Relaxed point defects in SrCa4O5 (I4/m)

Each is one defect in a periodic cell, named by the atoms that it adds and removes. Nearby atoms may have rearranged, and its site needn't be the most stable one. Unless it was free, the lattice is the bulk crystal's, which may come from another functional.

O in place of one Sr atom (Ca32O41Sr7, charge -2), loosely relaxed in r2SCAN:
80
Lattice="-7.699 7.699 0 -7.699 -7.699 0 -7.699 0 9.7716" pbc="T T T"
O -8.54 -5.162 0.006
O -6.772 5.175 0.004
O -2.737 -0.971 0.186
Ca -8.428 -5.453 2.349
O -10.698 -6.24 2.428
Sr -11.536 -3.856 2.421
Ca -6.951 -2.352 2.446
Ca -14.616 -2.237 2.35
O -12.346 -1.462 2.437
Ca -10.035 -0.751 2.429
O -7.691 0.007 2.393
Ca -13.134 0.763 2.356
Ca -5.326 0.754 2.413
O -10.708 1.495 2.45
Ca -8.446 2.362 2.425
O -13.916 3.037 2.436
Sr -11.528 3.869 2.417
O -9.137 4.687 2.428
O -9.184 -3.013 2.459
O -4.707 -1.494 2.464
O -15.364 0.007 2.55
O -6.2 3.012 2.454
Ca -9.911 6.952 2.458
Sr -7.675 0.012 4.817
Ca -10.761 -6.171 4.89
Ca -13.871 -4.623 4.874
O -11.537 -3.847 4.879
Ca -9.202 -3.078 4.87
O -14.575 -2.382 4.893
O -6.884 -2.385 4.872
Ca -12.313 -1.518 4.883
O -17.769 -0.808 4.884
O -10.067 -0.804 4.874
Sr -15.372 0.012 4.922
O -12.995 0.81 4.894
O -5.289 0.818 4.853
Ca -10.764 1.528 4.869
O -16.196 2.389 4.898
O -8.5 2.39 4.861
Ca -13.868 3.081 4.891
O -11.536 3.853 4.878
Ca -9.2 4.616 4.893
Ca -12.321 6.183 4.878
O -7.632 0.022 7.17
O -13.923 -4.662 7.327
Sr -11.536 -3.843 7.341
O -16.883 -3.012 7.299
O -9.156 -3.022 7.332
Ca -14.652 -2.357 7.318
O -12.381 -1.489 7.32
Ca -17.738 -0.755 7.335
Ca -9.936 -0.755 7.326
O -15.393 0 7.344
Ca -13.035 0.758 7.34
O -18.402 1.489 7.306
O -10.722 1.457 7.329
Ca -16.146 2.363 7.335
O -13.904 3.014 7.31
Sr -11.54 3.847 7.343
O -12.348 6.237 7.328
Ca -13.126 -6.936 7.39
Ca -8.433 2.222 7.429
Ca -14.634 5.486 7.426
O -9.11 -0.49 9.474
Ca -13.94 -4.73 9.767
O -11.603 -3.859 9.764
Ca -16.958 -3.046 9.761
O -14.648 -2.384 9.763
Ca -12.493 -1.611 9.765
Ca -20.098 -1.449 9.764
O -17.786 -0.78 9.768
Sr -15.418 0.024 9.755
O -13.01 0.773 9.761
O -20.597 0.857 9.764
Ca -10.623 1.437 9.761
Ca -18.454 1.574 9.766
O -16.186 2.42 9.766
Ca -13.807 3.039 9.765
O -11.52 3.82 9.769
Ca -16.791 4.762 9.761

O in place of one Sr atom (Ca32O41Sr7, charge -4), relaxed in r2SCAN:
80
Lattice="-7.699 7.699 0 -7.699 -7.699 0 -7.699 0 9.7716" pbc="T T T"
O -8.548 -5.219 0.044
O -11.587 -3.679 0.002
Ca -10.737 1.628 0.009
O -6.788 5.198 0.083
O -2.978 -1.201 0.814
O -7.745 0.025 2.312
Ca -13.125 0.795 2.35
Ca -8.43 -5.455 2.368
Sr -11.532 -3.915 2.379
O -9.215 -3.038 2.447
Ca -6.998 -2.364 2.442
Ca -14.615 -2.254 2.377
Ca -10.047 -0.742 2.376
Ca -5.246 0.71 2.374
O -10.735 1.544 2.416
Ca -8.45 2.397 2.382
O -13.916 3.049 2.443
O -6.192 2.995 2.443
Sr -11.505 4.043 2.364
O -10.65 -6.251 2.515
O -12.348 -1.455 2.453
O -15.362 0.006 2.588
O -9.086 4.661 2.591
O -4.943 -1.51 2.722
Ca -9.887 6.931 2.711
O -10.07 -0.796 4.738
Sr -7.632 0.014 4.685
Ca -9.197 -3.092 4.85
Ca -12.337 -1.535 4.812
O -5.211 0.869 4.805
Ca -10.768 1.577 4.812
O -8.508 2.371 4.821
Ca -10.736 -6.149 4.906
Ca -13.884 -4.661 4.876
O -11.552 -3.828 4.866
O -14.568 -2.388 4.918
O -6.965 -2.4 4.891
O -12.99 0.805 4.871
O -16.172 2.38 4.886
Ca -13.859 3.12 4.906
O -11.548 3.865 4.89
O -17.772 -0.814 5.023
Sr -15.342 0.023 4.963
Ca -9.206 4.571 4.959
Ca -12.403 6.183 4.992
O -7.3 0.206 6.885
Ca -10.081 -0.805 7.059
O -9.205 -3.056 7.223
O -10.741 1.43 7.229
O -13.92 -4.625 7.332
Sr -11.538 -3.845 7.331
O -16.894 -3.021 7.341
Ca -14.669 -2.387 7.33
O -12.368 -1.493 7.299
O -15.37 -0.032 7.344
Ca -13.027 0.768 7.345
O -18.357 1.513 7.315
O -13.882 2.943 7.322
Ca -12.988 -6.871 7.365
Ca -17.721 -0.765 7.37
Ca -16.129 2.431 7.361
Sr -11.554 3.816 7.39
O -12.338 6.256 7.381
Ca -8.41 2.018 7.496
Ca -14.831 5.818 7.617
O -8.904 -0.563 8.782
O -11.699 -3.899 9.721
Ca -12.529 -1.622 9.724
Sr -15.408 0.034 9.734
O -12.985 0.746 9.73
Ca -13.944 -4.743 9.765
Ca -16.989 -3.094 9.761
O -14.698 -2.411 9.77
Ca -20.103 -1.446 9.771
O -17.777 -0.756 9.768
O -20.573 0.873 9.767
Ca -10.317 0.894 9.766
O -16.172 2.418 9.751
Ca -13.811 3.068 9.751
Ca -16.857 5.112 9.762

O in place of one Sr atom (Ca32O41Sr7, charge -1, atomic moments summing to 0.9 μB), loosely relaxed in r2SCAN:
80
Lattice="-7.699 7.699 0 -7.699 -7.699 0 -7.699 0 9.7716" pbc="T T T"
Ca -9.252 -3.023 0.001
Sr -7.707 0.014 0.002
Ca -10.743 1.568 0
O -2.581 -0.913 0.056
Ca -8.447 -5.444 2.34
Ca -14.627 -2.253 2.342
Ca -13.139 0.76 2.347
O -10.721 -6.25 2.425
Sr -11.54 -3.845 2.422
Ca -6.938 -2.351 2.442
O -12.354 -1.462 2.437
O -4.652 -1.476 2.435
Ca -10.042 -0.758 2.426
O -7.692 -0.002 2.435
Ca -5.34 0.763 2.427
O -10.712 1.484 2.45
Ca -8.449 2.347 2.434
O -13.927 3.039 2.437
Sr -11.541 3.848 2.417
O -9.155 4.677 2.424
O -9.172 -3.013 2.461
O -15.411 -0.007 2.533
O -6.208 3.014 2.454
Ca -9.949 6.939 2.493
Sr -7.679 0.008 4.848
Ca -10.767 -6.165 4.893
Ca -13.869 -4.623 4.878
O -11.539 -3.846 4.879
Ca -9.206 -3.085 4.869
O -14.578 -2.384 4.888
O -6.882 -2.379 4.878
Ca -12.328 -1.521 4.865
O -17.775 -0.809 4.879
O -10.075 -0.807 4.881
Sr -15.377 0.007 4.917
O -13.002 0.809 4.885
O -5.304 0.806 4.885
Ca -10.773 1.535 4.867
O -16.2 2.385 4.888
O -8.501 2.383 4.878
Ca -13.869 3.076 4.881
O -11.537 3.854 4.876
Ca -9.203 4.617 4.896
Ca -12.322 6.175 4.891
O -7.724 -0.011 7.235
O -13.933 -4.667 7.324
Sr -11.546 -3.856 7.337
O -16.873 -3.02 7.308
O -9.166 -3.02 7.342
Ca -14.639 -2.346 7.319
O -12.35 -1.477 7.329
Ca -17.735 -0.76 7.331
Ca -9.989 -0.767 7.257
O -15.394 -0.002 7.345
Ca -13.051 0.765 7.333
O -18.418 1.479 7.312
O -10.732 1.45 7.333
Ca -16.152 2.342 7.323
O -13.914 3.02 7.309
Sr -11.546 3.856 7.333
O -12.362 6.239 7.325
Ca -13.113 -6.932 7.407
Ca -8.459 2.27 7.42
Ca -14.63 5.426 7.419
O -8.987 -0.396 9.523
O -16.242 -5.144 9.766
Ca -13.94 -4.726 9.767
O -11.544 -3.819 9.762
O -14.605 -2.378 9.766
Ca -12.445 -1.594 9.769
Ca -20.111 -1.449 9.767
O -17.788 -0.779 9.764
O -12.98 0.764 9.766
O -20.588 0.867 9.758
Ca -10.655 1.528 9.762
O -16.179 2.398 9.765
Ca -13.808 3.024 9.77
O -11.517 3.815 9.763
Ca -16.786 4.673 9.766
O -14.487 5.158 9.765

O in place of one Sr atom (Ca32O41Sr7, charge -3, atomic moments summing to 0.9 μB), loosely relaxed in r2SCAN:
80
Lattice="-7.699 7.699 0 -7.699 -7.699 0 -7.699 0 9.7716" pbc="T T T"
O -8.542 -5.158 0.033
O -6.966 -2.39 -0.001
O -12.88 0.858 0.002
Ca -10.752 1.596 0.005
O -6.767 5.164 0.043
O -2.795 -1.041 0.425
Ca -8.446 -5.464 2.363
Sr -11.531 -3.878 2.402
Ca -6.959 -2.359 2.441
Ca -14.623 -2.24 2.365
O -12.348 -1.453 2.45
Ca -10.046 -0.748 2.417
O -7.71 0.012 2.366
Ca -5.307 0.743 2.405
Ca -13.147 0.773 2.355
O -10.719 1.505 2.447
Ca -8.452 2.384 2.402
O -13.934 3.038 2.442
Sr -11.535 3.9 2.402
O -10.701 -6.247 2.468
O -9.192 -3.013 2.466
O -6.2 3 2.456
O -9.131 4.664 2.491
Ca -9.938 6.928 2.524
O -4.788 -1.506 2.564
O -15.377 0.003 2.579
O -10.079 -0.803 4.837
Sr -7.673 0.012 4.771
O -5.271 0.831 4.848
Ca -10.76 -6.16 4.893
Ca -13.877 -4.639 4.875
O -11.551 -3.838 4.883
Ca -9.204 -3.085 4.868
O -14.578 -2.39 4.91
O -6.916 -2.393 4.879
Ca -12.332 -1.525 4.85
O -17.783 -0.812 4.938
Sr -15.372 0.011 4.928
O -13 0.809 4.897
Ca -10.769 1.545 4.855
O -16.193 2.385 4.897
O -8.506 2.384 4.853
Ca -13.869 3.092 4.893
O -11.546 3.85 4.886
Ca -9.211 4.6 4.913
Ca -12.358 6.171 4.919
O -7.503 0.086 7.043
Ca -10.004 -0.784 7.233
O -13.934 -4.651 7.325
O -16.88 -3.017 7.314
O -9.178 -3.041 7.287
Ca -14.652 -2.371 7.336
O -12.371 -1.483 7.3
Ca -17.743 -0.761 7.344
O -15.391 -0.013 7.346
O -10.741 1.443 7.291
O -18.395 1.495 7.312
O -13.901 2.996 7.314
O -12.355 6.241 7.343
Ca -13.084 -6.913 7.391
Sr -11.544 -3.843 7.353
Ca -13.038 0.765 7.351
Ca -16.144 2.392 7.353
Sr -11.542 3.831 7.368
Ca -8.43 2.139 7.462
Ca -14.7 5.598 7.497
O -8.761 -0.415 8.986
Ca -13.942 -4.743 9.769
O -11.663 -3.893 9.759
O -19.246 -3.758 9.769
Ca -16.968 -3.06 9.766
Ca -12.472 -1.61 9.764
Ca -20.107 -1.461 9.77
O -17.784 -0.768 9.77
Sr -15.416 0.025 9.752
O -13.007 0.77 9.757
Ca -10.465 1.197 9.754
O -16.185 2.424 9.761
Ca -13.795 3.051 9.76
Ca -16.795 4.944 9.754

O in place of one Ca atom (Ca31O41Sr8, charge -2), loosely relaxed in r2SCAN:
80
Lattice="-7.699 7.699 0 -7.699 -7.699 0 -7.699 0 9.7716" pbc="T T T"
O -8.754 -5.335 0.003
O -10.064 -0.843 -0.001
O -2.339 -0.736 0
O -11.278 4.037 0.005
O -12.858 0.391 0.099
Ca -8.436 -5.33 2.393
Sr -11.537 -3.862 2.447
O -9.176 -3.025 2.437
Ca -6.929 -2.367 2.389
Ca -14.625 -2.28 2.418
O -4.679 -1.459 2.44
Ca -10.042 -0.754 2.422
O -15.392 0.039 2.428
Ca -5.399 0.771 2.428
O -10.779 1.493 2.415
Ca -8.512 2.37 2.423
O -6.247 3.057 2.403
Sr -11.655 3.843 2.355
Ca -10.039 6.943 2.424
O -10.773 -6.23 2.477
O -12.35 -1.481 2.473
O -7.729 0.038 2.455
Ca -13.097 0.838 2.455
O -9.172 4.697 2.463
O -13.969 3.052 2.707
Ca -13.899 -4.587 4.821
O -14.606 -2.33 4.833
O -8.553 2.389 4.834
Ca -10.795 -6.16 4.889
O -11.541 -3.831 4.9
Ca -9.24 -3.06 4.905
O -6.9 -2.341 4.918
Ca -12.331 -1.523 4.89
O -17.786 -0.794 4.888
O -10.088 -0.789 4.882
Sr -15.417 0.027 4.883
Sr -7.714 0.022 4.888
O -13.025 0.804 4.892
O -5.333 0.814 4.861
Ca -10.786 1.545 4.883
O -16.252 2.395 4.921
Ca -13.901 3.106 4.946
O -11.549 3.874 4.868
Ca -9.238 4.633 4.859
Ca -12.332 6.191 4.886
O -13.991 -4.609 7.036
Ca -13.099 -6.853 7.335
O -16.876 -3.025 7.326
O -9.178 -3.008 7.301
O -12.374 -1.46 7.332
Ca -17.741 -0.758 7.349
Ca -10.039 -0.761 7.348
O -15.421 0.034 7.312
O -7.692 0.031 7.338
Ca -13.098 0.773 7.33
O -18.459 1.48 7.343
O -10.771 1.468 7.289
Ca -16.206 2.366 7.337
Sr -11.534 3.838 7.32
Ca -14.629 5.417 7.342
O -12.356 6.223 7.308
Sr -11.681 -3.877 7.426
Ca -14.628 -2.364 7.368
Ca -8.427 2.373 7.378
O -13.941 3.058 7.361
O -20.931 1.786 9.513
Sr -15.337 -7.508 9.766
Ca -16.809 -3.096 9.765
O -14.623 -2.219 9.771
Ca -19.952 -1.685 9.77
Ca -12.347 -1.562 9.77
Sr -15.441 0.046 9.769
O -13.062 0.818 9.765
Ca -10.83 1.51 9.768
Ca -18.552 1.637 9.763
O -16.233 2.42 9.767
Ca -13.906 3.081 9.771
O -11.606 3.808 9.769
Ca -16.866 4.712 9.765
O -14.556 5.363 9.765

O in place of one Ca atom (Ca31O41Sr8, charge -4), loosely relaxed in r2SCAN:
80
Lattice="-7.699 7.699 0 -7.699 -7.699 0 -7.699 0 9.7716" pbc="T T T"
O -8.694 -5.31 0.031
O -6.942 -2.178 0.01
Ca -4.643 -1.58 0.005
O -2.372 -0.748 0.004
Sr -7.787 0.08 -0.001
O -5.341 0.82 0.002
O -3.853 3.769 0.005
O -11.263 4.063 0.068
O -12.691 0.131 0.787
O -6.238 3.059 2.336
Ca -8.42 -5.34 2.394
O -9.168 -3.02 2.447
Ca -6.929 -2.362 2.378
Ca -14.569 -2.193 2.372
O -4.673 -1.467 2.441
Ca -10.162 -0.746 2.391
O -7.735 0.023 2.426
Ca -5.396 0.761 2.388
Ca -8.531 2.374 2.379
Sr -11.631 3.826 2.377
Ca -9.962 6.947 2.368
O -10.742 -6.254 2.457
Sr -11.508 -3.894 2.455
O -15.407 0.074 2.453
O -9.138 4.702 2.457
O -10.734 1.519 2.565
Ca -13.07 0.791 2.724
O -13.948 3.039 2.72
O -12.297 -1.666 2.755
Ca -13.912 -4.537 4.687
O -5.33 0.819 4.731
O -14.641 -2.253 4.777
Sr -7.747 0.029 4.834
O -8.551 2.388 4.799
Ca -12.309 6.161 4.821
Ca -10.766 -6.143 4.86
O -11.528 -3.892 4.937
Ca -9.276 -3.058 4.934
O -6.896 -2.328 4.911
O -17.783 -0.806 4.87
O -10.084 -0.791 4.934
Sr -15.429 0.049 4.9
Ca -10.753 1.539 4.933
O -16.223 2.423 4.904
O -11.54 3.885 4.893
Ca -9.195 4.64 4.855
Ca -12.315 -1.598 5.01
Ca -13.903 3.131 4.975
O -13.017 0.818 5.056
O -14.147 -4.355 6.78
Ca -13.08 -6.919 7.068
O -18.386 1.43 7.206
O -16.896 -3.013 7.33
O -9.152 -3.002 7.313
Ca -17.727 -0.76 7.334
O -7.677 0.015 7.291
O -15.417 0.054 7.323
O -10.736 1.476 7.326
Sr -11.509 3.828 7.329
O -12.345 6.226 7.281
Ca -14.658 -2.283 7.364
O -12.374 -1.467 7.393
Ca -9.995 -0.768 7.411
Ca -13.085 0.771 7.384
Ca -16.253 2.386 7.371
Ca -8.326 2.384 7.405
O -13.929 3.071 7.358
Ca -14.633 5.434 7.354
Sr -11.878 -4.023 7.546
O -13.165 -5.744 8.796
Ca -19.932 -1.71 9.708
O -17.738 -0.893 9.72
Sr -22.586 0.444 9.739
O -14.52 5.351 9.726
Ca -16.801 -3.096 9.771
Ca -18.922 1.549 9.75
Ca -10.751 1.491 9.768
O -16.166 2.455 9.755
Ca -13.886 3.083 9.757
Ca -16.852 4.732 9.76

O in place of one Ca atom (Ca31O41Sr8, charge -1, atomic moments summing to 0.9 μB), loosely relaxed in r2SCAN:
80
Lattice="-7.699 7.699 0 -7.699 -7.699 0 -7.699 0 9.7716" pbc="T T T"
Sr -7.701 -7.533 0.001
Ca -9.114 -3.104 0.003
Ca -12.274 -1.636 -0.001
Ca -4.663 -1.566 0.001
Sr -7.734 0.047 0.002
Ca -3.143 1.521 0.003
Ca -6.193 3.085 0
O -11.299 3.97 0.008
Ca -9.167 4.703 0.005
O -12.903 0.578 0.097
Ca -8.439 -5.334 2.391
Sr -11.535 -3.853 2.443
O -9.178 -3.023 2.444
Ca -6.924 -2.379 2.382
Ca -14.63 -2.277 2.427
O -12.362 -1.451 2.444
O -4.677 -1.462 2.437
Ca -10.036 -0.756 2.424
O -15.393 0.028 2.436
O -7.727 0.031 2.45
Ca -5.401 0.768 2.431
O -10.779 1.485 2.415
Ca -8.507 2.362 2.434
O -6.244 3.06 2.413
Sr -11.651 3.839 2.381
Ca -10.044 6.936 2.428
O -10.773 -6.229 2.469
Ca -13.104 0.826 2.543
O -9.173 4.688 2.46
O -13.955 3.023 2.69
Ca -13.901 -4.597 4.807
Ca -10.782 -6.156 4.874
O -11.555 -3.833 4.897
Ca -9.24 -3.063 4.904
O -14.601 -2.351 4.857
O -6.902 -2.348 4.915
Ca -12.332 -1.531 4.905
O -17.794 -0.796 4.884
O -10.096 -0.793 4.88
Sr -15.424 0.017 4.892
Sr -7.725 0.014 4.876
O -13.026 0.8 4.915
O -5.329 0.806 4.858
Ca -10.785 1.542 4.896
O -16.245 2.393 4.913
O -8.545 2.391 4.852
Ca -13.901 3.105 4.949
O -11.548 3.87 4.876
Ca -9.239 4.634 4.872
Ca -12.332 6.17 4.866
O -13.969 -4.664 7.069
Ca -13.084 -6.889 7.223
O -16.873 -3.029 7.333
O -9.18 -3.016 7.318
O -12.37 -1.47 7.338
Ca -17.728 -0.764 7.334
Ca -10.043 -0.767 7.337
O -15.416 0.022 7.32
O -7.681 0.028 7.337
Ca -13.097 0.769 7.336
O -18.453 1.471 7.334
O -10.768 1.47 7.301
Ca -16.196 2.359 7.324
Sr -11.537 3.844 7.324
Ca -14.632 5.415 7.338
O -12.363 6.248 7.33
Sr -11.65 -3.877 7.401
Ca -14.627 -2.355 7.383
Ca -8.452 2.355 7.381
O -13.94 3.059 7.363
O -20.891 1.905 9.413
O -16.451 -5.346 9.77
O -14.632 -2.211 9.766
O -17.793 -0.801 9.765
O -10.066 -0.76 9.768
O -13.058 0.813 9.77
Ca -18.451 1.613 9.755
O -16.213 2.426 9.767
O -11.605 3.855 9.77
O -14.567 5.379 9.769

O in place of one Ca atom (Ca31O41Sr8, charge -3, atomic moments summing to 0.9 μB), loosely relaxed in r2SCAN:
80
Lattice="-7.699 7.699 0 -7.699 -7.699 0 -7.699 0 9.7716" pbc="T T T"
O -8.742 -5.32 0.027
Ca -9.1 -3.096 0.007
O -6.927 -2.188 0.002
Ca -12.247 -1.658 0.012
Ca -4.64 -1.575 0.007
O -2.338 -0.738 -0.001
Sr -7.76 0.07 0.001
Ca -3.095 1.499 0.002
O -3.879 3.792 0.005
O -11.254 4.054 0.046
O -12.799 0.355 0.422
Ca -8.418 -5.342 2.39
Sr -11.51 -3.875 2.444
Ca -6.913 -2.377 2.377
Ca -14.604 -2.252 2.397
O -4.665 -1.462 2.449
Ca -10.055 -0.752 2.415
O -15.407 0.035 2.447
O -7.717 0.026 2.444
Ca -5.389 0.763 2.41
Ca -8.519 2.366 2.393
O -6.234 3.056 2.371
Sr -11.636 3.833 2.374
Ca -9.992 6.94 2.393
O -10.757 -6.245 2.478
O -9.16 -3.025 2.456
O -10.738 1.498 2.491
O -9.149 4.692 2.471
O -12.314 -1.554 2.586
Ca -13.062 0.784 2.552
O -13.947 3.034 2.714
Ca -13.898 -4.572 4.744
O -14.609 -2.305 4.806
O -5.321 0.808 4.81
O -8.542 2.388 4.815
Ca -10.773 -6.153 4.883
O -11.526 -3.857 4.914
Ca -9.246 -3.066 4.929
O -6.888 -2.344 4.916
Ca -12.312 -1.557 4.942
O -17.777 -0.799 4.885
O -10.076 -0.796 4.899
Sr -15.409 0.031 4.893
Sr -7.719 0.023 4.865
Ca -10.762 1.54 4.912
O -16.231 2.4 4.913
O -11.535 3.874 4.887
Ca -9.211 4.634 4.869
Ca -12.311 6.165 4.86
O -13.009 0.802 4.97
Ca -13.89 3.105 4.962
O -14.048 -4.489 6.891
Ca -13.081 -6.909 7.206
O -16.874 -3.023 7.334
O -9.161 -3.016 7.315
Ca -17.723 -0.763 7.348
O -15.412 0.034 7.32
O -7.685 0.004 7.311
O -18.424 1.453 7.292
O -10.75 1.467 7.313
Sr -11.513 3.835 7.337
Ca -14.621 5.414 7.349
O -12.344 6.226 7.305
Ca -14.628 -2.329 7.366
O -12.358 -1.468 7.359
Ca -10.004 -0.769 7.377
Ca -13.084 0.765 7.351
Ca -16.223 2.37 7.356
Ca -8.364 2.374 7.409
O -13.93 3.055 7.362
Sr -11.758 -3.938 7.486
O -13.337 -5.586 8.962
Sr -15.146 -7.395 9.758
O -17.741 -0.867 9.755
O -13.044 0.813 9.77
Ca -18.736 1.63 9.753
O -16.198 2.439 9.758
Ca -13.882 3.083 9.767
Ca -16.849 4.726 9.77
O -14.54 5.352 9.752

Sr in place of one O atom (Ca32O39Sr9, charge +2), loosely relaxed in r2SCAN:
80
Lattice="-7.699 7.699 0 -7.699 -7.699 0 -7.699 0 9.7716" pbc="T T T"
O -11.512 -3.873 0.01
Ca -12.275 -1.533 0.004
O -11.499 3.874 0.017
Ca -5.664 0.876 2.074
Sr -9.678 6.754 2.124
O -10.688 -6.21 2.387
Ca -8.431 -5.267 2.414
Sr -11.488 -3.852 2.438
O -9.128 -3.02 2.432
Ca -14.476 -2.458 2.427
Ca -6.902 -2.327 2.412
O -12.294 -1.488 2.43
O -4.701 -1.431 2.389
Ca -9.994 -0.775 2.421
O -7.698 0.001 2.378
Ca -12.962 0.783 2.424
O -10.698 1.48 2.426
Ca -8.484 2.311 2.423
O -6.181 3.01 2.398
O -13.886 3.065 2.432
Sr -11.525 3.842 2.442
O -9.072 4.532 2.419
Ca -3.851 0.037 3.694
Sr -7.636 0.013 4.846
Ca -13.841 -4.616 4.896
O -11.486 -3.79 4.91
Ca -9.146 -2.994 4.88
O -14.555 -2.396 4.865
O -6.853 -2.402 4.895
Ca -12.28 -1.509 4.863
O -17.778 -0.887 4.936
O -10.018 -0.797 4.853
Sr -15.358 -0.024 4.879
O -12.987 0.795 4.868
Ca -10.726 1.502 4.874
O -16.151 2.408 4.898
O -8.452 2.365 4.876
Ca -13.863 2.999 4.865
O -11.518 3.782 4.906
Ca -9.156 4.573 4.891
O -5.277 0.892 4.978
Ca -10.591 -5.802 5.185
Ca -12.395 5.8 5.178
Ca -13.019 -6.912 7.342
O -13.881 -4.655 7.32
O -9.131 -3.072 7.299
O -16.829 -3.047 7.314
Ca -14.597 -2.333 7.302
O -12.337 -1.459 7.303
Ca -17.696 -0.793 7.332
Ca -9.975 -0.764 7.272
O -15.377 -0.003 7.277
O -7.627 -0.007 7.271
Ca -13.032 0.757 7.283
O -10.684 1.452 7.306
Ca -8.412 2.317 7.305
O -13.872 3.056 7.304
Sr -11.544 -3.777 7.381
O -18.372 1.504 7.371
Ca -16.073 2.324 7.356
Sr -11.468 3.771 7.379
Ca -14.627 5.364 7.357
O -12.333 6.186 7.37
O -10.019 -0.827 9.602
Sr -15.281 -7.663 9.658
Ca -12.304 -1.524 9.698
O -17.759 -0.824 9.744
Sr -15.436 -0.047 9.677
O -20.653 0.821 9.746
O -13.01 0.818 9.669
Ca -10.719 1.523 9.71
O -16.137 2.354 9.741
Ca -13.831 3.115 9.685
Ca -16.866 4.542 9.676
O -16.174 -5.323 9.753
Ca -13.835 -4.615 9.766
Ca -16.884 -3.085 9.751
O -14.547 -2.38 9.751
Ca -18.437 1.526 9.766
O -14.582 5.319 9.759

Sr in place of one O atom (Ca32O39Sr9, charge +4), relaxed in r2SCAN:
80
Lattice="-7.699 7.699 0 -7.699 -7.699 0 -7.699 0 9.7716" pbc="T T T"
O -8.488 -5.3 0.012
O -11.488 -3.88 0.012
Ca -9.24 -3.076 0.01
O -2.399 -0.866 0.002
O -8.275 2.483 0.004
O -11.634 3.263 0.022
O -6.864 5.391 0.006
Ca -6.331 -4.417 0.082
Ca -12.303 -1.832 0.086
Ca -10.128 1.659 0.558
O -10.718 -6.241 2.411
O -9.169 -2.998 2.427
O -4.673 -1.486 2.374
O -12.391 -1.417 2.393
O -15.334 0.034 2.393
O -7.806 0.065 2.356
Ca -5.368 0.79 2.358
O -13.934 3.027 2.419
O -9.171 4.632 2.42
Ca -10.036 6.922 2.441
Ca -8.479 -5.372 2.457
Sr -11.508 -3.88 2.502
Ca -14.623 -2.278 2.45
Ca -6.959 -2.281 2.457
Ca -10.102 -0.805 2.489
O -6.17 3.104 2.457
Sr -11.571 3.86 2.451
O -10.752 1.474 2.634
Ca -8.31 2.423 2.622
Ca -13.086 0.802 2.723
O -5.346 0.801 4.615
Sr -7.895 -0.047 4.74
Ca -12.312 6.145 4.74
Ca -10.773 -6.175 4.843
Ca -13.83 -4.573 4.835
O -11.571 -3.854 4.932
Ca -9.253 -3.095 4.916
O -14.597 -2.382 4.915
O -6.878 -2.314 4.9
Ca -12.351 -1.535 4.931
O -17.806 -0.826 4.875
O -10.153 -0.841 4.891
Sr -15.439 0.016 4.879
O -16.209 2.399 4.876
Ca -13.899 3.121 4.911
O -11.555 3.881 4.887
Ca -9.222 4.632 4.898
O -13.044 0.824 4.953
Ca -10.792 1.56 4.967
O -8.43 2.391 4.964
Ca -5.838 0.583 6.648
O -18.401 1.462 7.233
Ca -14.654 -2.234 7.306
Ca -17.702 -0.775 7.267
Ca -10.084 -0.782 7.308
O -7.843 -0.053 7.291
O -15.425 -0.006 7.316
Ca -13.082 0.807 7.327
Ca -16.148 2.343 7.304
O -13.908 3.085 7.322
Sr -11.553 3.886 7.306
Ca -14.674 5.353 7.337
Sr -11.543 -3.846 7.358
O -9.194 -3.06 7.368
O -16.86 -3.018 7.369
O -12.397 -1.497 7.366
O -10.754 1.505 7.357
Ca -8.507 2.332 7.356
O -12.443 6.468 7.517
O -13.809 -5.046 7.553
Sr -19.876 1.007 8.828
Sr -15.351 0.006 9.728
Sr -7.879 -0.023 9.749
O -13.008 0.811 9.74
O -14.609 -2.319 9.757
Ca -12.352 -1.419 9.757
O -18.008 -0.562 9.763
Ca -10.772 1.543 9.765
Ca -13.81 3.073 9.766
Ca -16.81 4.652 9.771

Sr in place of one O atom (Ca32O39Sr9, charge -2), loosely relaxed in r2SCAN:
80
Lattice="-7.699 7.699 0 -7.699 -7.699 0 -7.699 0 9.7716" pbc="T T T"
Ca -6.204 -4.664 0.024
O -6.909 -2.387 0
Ca -12.363 -1.506 0.025
Sr -7.704 -0.005 0.02
Ca -3.045 1.496 0.025
Ca -9.206 4.656 0.027
O -10.834 -6.213 2.438
Ca -8.519 -5.262 2.435
Sr -11.554 -3.855 2.437
O -9.181 -3.007 2.443
Ca -14.59 -2.446 2.442
Ca -6.931 -2.33 2.438
O -12.275 -1.497 2.44
O -4.701 -1.482 2.439
Ca -10.03 -0.777 2.438
Sr -15.405 -0.005 2.443
O -7.704 -0.005 2.441
Ca -12.958 0.806 2.436
Ca -5.38 0.767 2.439
O -10.707 1.473 2.44
Ca -8.477 2.319 2.44
O -6.228 2.997 2.436
O -13.912 3.119 2.443
Sr -11.554 3.845 2.437
O -9.196 4.569 2.435
Ca -10.149 6.882 2.44
Ca -10.744 -6.203 4.854
Ca -13.866 -4.64 4.893
O -11.554 -3.855 4.883
Ca -9.244 -3.072 4.892
O -6.907 -2.388 4.883
Ca -12.363 -1.507 4.853
O -10.086 -0.803 4.881
Sr -7.703 -0.004 4.86
O -5.322 0.792 4.88
Ca -10.771 1.532 4.893
O -8.501 2.376 4.878
Ca -13.901 3.034 4.851
O -11.553 3.844 4.882
Ca -9.204 4.654 4.854
Ca -12.339 6.155 4.892
O -14.573 -2.444 4.954
O -17.84 -0.836 4.951
O -12.968 0.825 4.955
O -16.234 2.432 4.957
Sr -15.406 -0.011 5.052
O -7.704 -0.01 7.248
Ca -13.062 -6.929 7.312
O -13.929 -4.678 7.324
Sr -11.555 -3.855 7.323
O -16.879 -3.031 7.326
O -9.181 -3.032 7.325
Ca -14.629 -2.349 7.336
O -12.378 -1.479 7.327
Ca -17.747 -0.781 7.336
Ca -10.048 -0.78 7.312
Ca -13.061 0.77 7.337
O -18.432 1.47 7.326
O -10.731 1.469 7.323
Ca -16.179 2.336 7.337
Ca -8.479 2.338 7.312
O -13.928 3.022 7.326
Sr -11.553 3.843 7.323
Ca -14.628 5.352 7.312
O -12.376 6.218 7.324
O -15.405 -0.001 7.403
Sr -7.703 -0.001 9.599
O -16.233 -5.266 9.694
O -10.141 -0.835 9.694
O -20.667 0.825 9.697
O -14.572 5.257 9.692
O -11.553 -3.854 9.764
Ca -16.942 -3.071 9.759
Ca -12.339 -1.543 9.758
O -17.785 -0.802 9.769
O -13.021 0.793 9.769
Ca -18.469 1.533 9.759
O -16.202 2.378 9.767
Ca -13.865 3.061 9.759
O -11.554 3.844 9.764
